Relaxed structures: Fm-3m VN(100) on R-3m CuInO2(11-20)

8 cells of VN(100) on 2 of CuInO2(11-20), with [01-1] along [1-100]; the film is strained by +3.4% and −4.9% in the plane and +0.8% along its normal. The learned potential PET-MAD placed the film on the substrate, for up to three pairs of terminations. DFT then relaxed up to 6 Å on each side of the interface, with the rest of the substrate held and the rest of the film rigid, and the same atoms of each slab alone.

The interface (28 Cu, 28 In, 48 N, 56 O and 48 V atoms), relaxed in r2SCAN+rVV10:
208
Lattice="5.7145 0 0 -1.9048 11.572 0 0 0 48" pbc="T T F"
O 2.681 1.81 7.093
O 4.939 3.952 7.081
O -1.129 7.596 7.093
O 1.13 9.738 7.081
In 0.952 2.88 7.178
Cu 4.762 5.774 7.211
In 2.857 8.666 7.178
Cu 0.952 11.56 7.211
In 3.81 2.888 8.608
In 0 8.674 8.608
O 1.943 3.97 8.748
O 3.848 9.756 8.748
O -0.039 1.803 8.754
Cu 1.902 5.779 8.825
O 1.866 7.589 8.754
Cu 3.807 11.565 8.825
O 2.86 1.829 10.332
O 4.761 3.953 10.329
Cu -0.948 5.783 10.32
O -0.95 7.615 10.332
O 0.951 9.739 10.329
Cu 0.957 11.569 10.32
In 0.953 2.891 10.36
In 2.858 8.677 10.36
Cu 0 0 11.976
O 0 1.831 11.976
In 3.81 2.893 11.976
O 1.905 3.955 11.976
Cu 1.905 5.786 11.976
O 1.905 7.617 11.976
In 0 8.679 11.976
O 3.81 9.741 11.976
Cu 2.857 0 13.626
O 2.857 1.831 13.626
In 0.952 2.893 13.626
O 4.762 3.955 13.626
Cu -0.952 5.786 13.626
O -0.952 7.617 13.626
In 2.857 8.679 13.626
O 0.952 9.741 13.626
Cu 0 0 15.276
O 0 1.831 15.276
In 3.81 2.893 15.276
O 1.905 3.955 15.276
Cu 1.905 5.786 15.276
O 1.905 7.617 15.276
In 0 8.679 15.276
O 3.81 9.741 15.276
Cu 2.857 0 16.925
O 2.857 1.831 16.925
In 0.952 2.893 16.925
O 4.762 3.955 16.925
Cu -0.952 5.786 16.925
O -0.952 7.617 16.925
In 2.857 8.679 16.925
O 0.952 9.741 16.925
Cu 0 0 18.575
O 0 1.831 18.575
In 3.81 2.893 18.575
O 1.905 3.955 18.575
Cu 1.905 5.786 18.575
O 1.905 7.617 18.575
In 0 8.679 18.575
O 3.81 9.741 18.575
Cu 2.857 0 20.224
O 2.857 1.831 20.224
In 0.952 2.893 20.224
O 4.762 3.955 20.224
Cu -0.952 5.786 20.224
O -0.952 7.617 20.224
In 2.857 8.679 20.224
O 0.952 9.741 20.224
Cu 0 0 21.874
O 0 1.831 21.874
In 3.81 2.893 21.874
O 1.905 3.955 21.874
Cu 1.905 5.786 21.874
O 1.905 7.617 21.874
In 0 8.679 21.874
O 3.81 9.741 21.874
Cu 2.857 0 23.524
O 2.857 1.831 23.524
In 0.952 2.893 23.524
O 4.762 3.955 23.524
Cu -0.952 5.786 23.524
O -0.952 7.617 23.524
In 2.857 8.679 23.524
O 0.952 9.741 23.524
In 3.801 2.925 25.135
In 0.008 8.651 25.141
O -0.022 1.839 25.198
O 1.884 3.949 25.181
Cu 1.901 5.777 25.218
O 1.938 7.597 25.176
O 3.822 9.731 25.196
Cu 3.774 11.569 25.257
Cu 2.962 0.056 26.588
O 1.049 9.806 26.566
O 4.807 4.076 26.736
O 2.82 1.871 26.779
Cu -0.844 5.911 26.842
In 0.92 2.894 26.875
O -0.877 7.748 26.946
In 2.89 8.659 26.874
Cu 1.845 5.81 27.972
Cu 5.163 0.097 28.057
In 3.786 3.041 28.285
O -0.208 1.854 28.421
O 1.963 4.034 28.417
O 1.92 7.561 28.448
In 0.171 9.056 28.371
O 2.981 9.97 28.6
N 3.741 5.686 30.363
N 3.472 0.076 30.499
N 3.66 2.878 30.485
N 0.874 5.814 30.455
V 2.432 7.264 30.497
N 4.075 8.577 30.544
V 2.786 10.029 30.481
N -1.29 11.567 30.497
V 5.217 1.521 30.647
N 0.838 2.944 30.623
V 2.175 4.395 30.606
V -0.591 7 30.735
N 1.22 8.72 30.686
V 0.106 10.319 30.732
V 2.107 1.418 30.79
V -0.546 4.343 30.779
V 0.614 0.116 32.548
V 3.753 2.981 32.541
V 3.863 5.743 32.478
V 1.123 5.87 32.494
V 3.901 8.575 32.525
V 0.649 2.787 32.629
N 2.326 4.33 32.621
N -0.324 7.24 32.649
N 2.52 7.205 32.639
V 1.296 8.783 32.646
N 2.843 10.168 32.639
V 1.412 11.447 32.554
N 4.878 1.4 32.658
N 2.151 1.495 32.71
N -0.467 4.391 32.712
N -0.143 10.093 32.691
N 0.578 0.066 34.687
N 0.759 2.889 34.708
N 3.702 2.978 34.663
N 3.874 5.794 34.66
N 1.092 5.855 34.657
N 1.267 8.682 34.713
N 4.124 8.708 34.668
N 1.463 11.554 34.691
V 4.896 1.448 34.781
V 2.252 1.601 34.826
V 2.335 4.353 34.805
V -0.377 4.51 34.842
V -0.262 7.245 34.793
V 2.697 7.34 34.834
V -0.093 10.115 34.773
V 2.931 10.257 34.807
N 1.935 1.308 36.753
N 4.792 1.308 36.753
V 0.625 2.755 36.753
V 3.482 2.755 36.753
N -0.684 4.202 36.753
N 2.173 4.202 36.753
V 0.863 5.648 36.753
V 3.72 5.648 36.753
N -0.446 7.095 36.753
N 2.411 7.095 36.753
V 1.101 8.541 36.753
V 3.959 8.541 36.753
N -0.208 9.988 36.753
N 2.649 9.988 36.753
V -1.518 11.434 36.753
V 1.339 11.434 36.753
N 0.705 2.827 38.784
N 3.562 2.827 38.784
N 0.943 5.72 38.784
N 3.8 5.72 38.784
N 1.181 8.613 38.784
N 4.038 8.613 38.784
N -1.438 11.506 38.784
N 1.419 11.506 38.784
V 2.041 1.406 38.912
V 4.898 1.406 38.912
V -0.578 4.299 38.912
V 2.279 4.299 38.912
V -0.34 7.192 38.912
V 2.517 7.192 38.912
V -0.102 10.085 38.912
V 2.755 10.085 38.912
V 0.499 2.627 40.709
V 3.356 2.627 40.709
V 0.737 5.52 40.709
V 3.594 5.52 40.709
V 0.975 8.413 40.709
V 3.832 8.413 40.709
V -1.644 11.306 40.709
V 1.213 11.306 40.709
N 1.859 1.225 40.971
N 4.716 1.225 40.971
N 2.097 4.118 40.971
N 4.955 4.118 40.971
N -0.522 7.011 40.971
N 2.335 7.011 40.971
N -0.284 9.904 40.971
N 2.574 9.904 40.971

The strained slab of Fm-3m VN(100) alone (48 N and 48 V atoms), relaxed in r2SCAN+rVV10:
96
Lattice="5.7145 0 0 -1.9048 11.572 0 0 0 24" pbc="T T F"
N 0.548 0.016 6.688
N 3.589 2.876 6.747
N 3.406 0.001 6.772
N 0.769 2.902 6.771
N 0.976 5.762 6.763
N 3.866 5.801 6.782
N 1.297 8.688 6.763
N 4.13 8.702 6.785
V 1.975 1.349 7.014
V 4.975 1.528 7.033
V -0.638 4.262 7.049
V 2.376 4.405 7.038
V 2.448 7.125 7.048
V -0.221 7.312 7.045
V -0.028 10.091 7.027
V 2.953 10.256 7.012
V 0.546 0.029 8.836
V 3.728 2.983 8.844
V 4.224 8.769 8.842
V 1.354 11.475 8.819
N 2.075 1.459 8.947
V 0.619 2.782 8.855
V 3.746 5.671 8.882
V 1.137 5.886 8.853
V 1.179 8.575 8.854
N 2.797 10.129 8.927
N 4.84 1.372 8.957
N 2.243 4.264 8.956
N -0.49 4.391 8.986
N -0.347 7.177 8.961
N 2.641 7.287 8.988
N -0.054 10.112 9.001
N 0.558 0.007 10.957
N 3.409 0.026 10.954
N 0.732 2.861 10.975
N 3.662 2.937 10.962
N 1.061 5.841 10.97
N 3.833 5.756 10.988
N 1.246 8.669 10.984
N 4.17 8.746 10.967
V 4.908 1.435 11.088
V 2.196 1.565 11.132
V 2.258 4.302 11.08
V -0.399 4.47 11.127
V -0.332 7.216 11.078
V 2.714 7.372 11.133
V 2.88 10.188 11.122
V 0.085 10.241 11.161
N 1.916 1.285 13.049
N 4.774 1.285 13.049
V 0.607 2.731 13.049
V 3.464 2.731 13.049
N 2.155 4.178 13.049
N 5.012 4.178 13.049
V 0.845 5.624 13.049
V 3.702 5.624 13.049
N -0.465 7.071 13.049
N 2.393 7.071 13.049
V 1.083 8.517 13.049
V 3.94 8.517 13.049
N -0.227 9.964 13.049
N 2.631 9.964 13.049
V -1.536 11.41 13.049
V 1.321 11.41 13.049
N 0.686 2.803 15.08
N 3.544 2.803 15.08
N 0.924 5.696 15.08
N 3.782 5.696 15.08
N 1.163 8.589 15.08
N 4.02 8.589 15.08
N -1.457 11.482 15.08
N 1.401 11.482 15.08
V 2.023 1.382 15.209
V 4.88 1.382 15.209
V -0.596 4.275 15.209
V 2.261 4.275 15.209
V -0.358 7.168 15.209
V 2.499 7.168 15.209
V -0.12 10.061 15.209
V 2.737 10.061 15.209
V 0.48 2.603 17.005
V 3.337 2.603 17.005
V 0.718 5.496 17.005
V 3.576 5.496 17.005
V 0.956 8.389 17.005
V 3.814 8.389 17.005
V -1.663 11.282 17.005
V 1.195 11.282 17.005
N 1.841 1.201 17.268
N 4.698 1.201 17.268
N 2.079 4.094 17.268
N 4.936 4.094 17.268
N -0.54 6.987 17.268
N 2.317 6.987 17.268
N -0.302 9.88 17.268
N 2.555 9.88 17.268
